Relaxed structures: R-3c LaAlO3(01-12) on F-43m AlP(100)

1 cell of LaAlO3(01-12) on 2 of AlP(100), with [2-1-10] along [001]; the film is strained by +2.3% and +2.1% in the plane and −1.4% along its normal. The learned potential PET-MAD placed the film on the substrate, for up to three pairs of terminations. DFT then relaxed up to 6 Å on each side of the interface, with the rest of the substrate held and the rest of the film rigid, and the same atoms of each slab alone.

The interface (24 Al, 10 La, 30 O and 14 P atoms), relaxed in r2SCAN+rVV10:
78
Lattice="3.8633 3.8633 0 -3.8633 3.8633 0 0 0 51.2" pbc="T T F"
P -1.929 3.616 6.887
P 1.932 4.116 6.887
Al -1.928 5.798 6.915
Al -3.862 3.863 8.295
Al 0 3.86 8.297
P 0.017 1.929 9.688
P -0.017 5.794 9.685
Al 1.932 5.794 11.037
Al -1.929 5.796 11.062
P -1.932 3.863 12.414
P 1.932 3.863 12.414
Al 0 0 13.78
Al 0 3.863 13.78
P 0 1.932 15.146
P 0 5.795 15.146
Al -1.932 1.932 16.512
Al 1.932 1.932 16.512
P -1.932 3.863 17.878
P 1.932 3.863 17.878
Al 0.011 3.867 19.243
Al -0.016 0.016 19.252
P 0.003 1.95 20.622
P -0.037 5.8 20.604
Al -1.966 2.013 21.947
Al -1.939 5.725 22.026
P 2.094 3.918 23.206
P -2.126 3.824 23.539
Al 0.058 3.674 24.163
O 0.391 2.937 25.69
La 2.711 4.947 25.916
O 2.672 3.103 27.406
O 0.771 5.029 27.427
Al 0.666 3.072 27.501
O 0.635 1.054 27.65
O -1.306 2.993 27.744
Al 0.67 6.873 27.737
La -1.294 4.974 29.329
O 0.829 3.143 29.377
La 2.584 4.965 29.472
O 0.488 6.759 29.494
O -1.261 3.129 31.127
O 0.577 1.102 31.171
Al 0.665 3.032 31.284
Al 0.659 6.89 31.315
O 2.591 2.927 31.438
O 0.764 4.96 31.41
O 0.51 2.904 33.157
O -3.046 3.146 33.155
La -1.275 4.951 33.155
La 2.599 4.967 33.155
O 2.599 3.129 34.875
O 0.564 4.955 34.902
Al 0.667 3.023 35.02
Al 0.667 6.886 35.02
O 0.772 1.089 35.138
O -1.266 2.92 35.166
O 0.824 3.139 36.883
La 2.596 4.943 36.883
La -1.257 4.96 36.883
O 0.517 6.76 36.885
O 0.572 1.084 38.63
O -1.257 3.121 38.603
Al 0.674 3.015 38.748
Al 0.675 6.879 38.748
O 2.605 2.913 38.894
O 0.779 4.945 38.866
O -3.018 3.167 40.538
La 2.623 4.939 40.565
O 0.521 2.887 40.679
La -1.227 4.95 40.719
O 2.675 3.065 42.342
Al 0.709 6.899 42.287
O 0.703 5.011 42.36
O 0.595 0.996 42.621
O -1.334 2.889 42.631
Al 0.57 2.897 42.599
La 2.38 4.714 44.088
O 0.904 3.227 44.352

The strained slab of R-3c LaAlO3(01-12) alone (10 Al, 10 La and 30 O atoms), relaxed in r2SCAN+rVV10:
50
Lattice="3.8633 3.8633 0 -3.8633 3.8633 0 0 0 32" pbc="T T F"
O 0.358 2.827 6.658
La -1.141 1.32 6.936
Al 0.699 3.153 8.408
O 2.633 3.187 8.365
O 0.709 5.088 8.385
O 0.592 1.076 8.669
O -1.379 3.028 8.691
Al 0.589 6.914 8.732
O 0.781 3.198 10.332
La -1.34 4.994 10.3
La 2.538 5.008 10.45
O 0.435 6.774 10.482
O 0.531 1.136 12.142
O -1.307 3.161 12.103
Al 0.621 3.068 12.252
Al 0.608 6.92 12.294
O 2.542 2.96 12.415
O 0.716 4.992 12.388
O 0.461 2.936 14.134
O -3.095 3.179 14.132
La -1.323 4.983 14.133
La 2.55 5 14.133
O 2.55 3.161 15.853
O 0.516 4.987 15.88
Al 0.619 3.055 15.997
Al 0.618 6.918 15.998
O 0.723 1.122 16.116
O -1.314 2.952 16.143
O 0.776 3.172 17.861
La -1.306 4.992 17.861
La 2.547 4.976 17.861
O 0.468 6.792 17.862
O 0.523 1.117 19.608
O -1.305 3.154 19.581
Al 0.626 3.047 19.726
Al 0.626 6.911 19.726
O 0.73 4.978 19.844
O 2.557 2.945 19.872
O -3.066 3.199 21.516
La 2.575 4.971 21.542
O 0.472 2.919 21.656
La -1.275 4.982 21.696
O 2.627 3.097 23.32
O 0.654 5.043 23.338
Al 0.661 6.932 23.265
O 0.546 1.029 23.599
O -1.383 2.921 23.609
Al 0.522 2.93 23.577
La 2.332 4.747 25.066
O 0.855 3.259 25.33

The interface (24 Al, 10 La, 30 O and 14 P atoms), relaxed in r2SCAN+rVV10:
78
Lattice="3.8633 3.8633 0 -3.8633 3.8633 0 0 0 51.84" pbc="T T F"
P -1.93 3.85 6.657
Al -3.37 3.862 8.348
Al -0.495 3.865 8.353
P 0.002 1.931 9.621
P -0.004 5.797 9.623
Al 1.932 1.963 11.004
Al 1.933 5.763 10.999
P -1.931 3.861 12.34
P 1.931 3.864 12.379
Al 0 0 13.721
Al 0 3.863 13.721
P 0 1.932 15.087
P 0 5.795 15.087
Al -1.932 1.932 16.453
Al 1.932 1.932 16.453
P -1.932 3.863 17.818
P 1.932 3.863 17.818
Al 0 0 19.184
Al 0 3.863 19.184
P 0.011 1.917 20.55
P -0.01 5.81 20.55
Al -1.938 1.986 21.901
Al -1.921 5.754 21.943
P 1.815 3.883 23.228
P -1.745 3.835 23.373
Al -0.002 0.522 24.098
Al 0.298 3.892 25.099
P 0.162 1.751 25.92
O -0.05 5.006 26.371
La -2.264 3.146 26.907
Al -0.206 5.058 28.434
O 1.726 5.185 28.447
O -0.228 7.036 28.374
Al -0.25 1.235 28.564
O -0.269 3.146 28.582
O -2.161 4.978 28.556
La 1.716 3.146 30.234
O -0.113 5.197 30.316
O -0.32 1.095 30.364
La -2.171 3.146 30.409
O -0.311 3.151 32.082
O -2.144 5.189 32.061
Al -0.21 1.222 32.211
Al -0.222 5.079 32.193
O 1.715 4.982 32.338
O -0.111 7.015 32.311
O -0.058 1.338 34.056
La 1.714 3.142 34.056
La -2.139 3.158 34.056
O -0.365 4.959 34.057
O 1.724 5.183 35.776
O -0.311 7.009 35.803
Al -0.208 1.214 35.921
Al -0.208 5.077 35.92
O -0.103 3.144 36.039
O -2.141 4.975 36.067
O -0.358 1.088 37.785
La -2.143 3.135 37.784
La 1.731 3.151 37.784
O -0.051 5.194 37.784
O -0.303 3.139 39.531
O -2.132 5.176 39.504
Al -0.2 1.207 39.649
Al -0.201 5.07 39.649
O 1.73 4.967 39.795
O -0.096 7 39.767
O -0.03 1.358 41.439
La -2.115 3.13 41.465
La 1.761 3.141 41.62
O -0.355 4.942 41.58
Al -0.166 1.227 43.188
O 1.8 5.12 43.243
O -0.172 7.066 43.261
O -0.28 3.051 43.522
O -2.209 4.943 43.532
Al -0.305 4.952 43.5
La -2.358 2.906 44.989
O 0.029 5.281 45.253
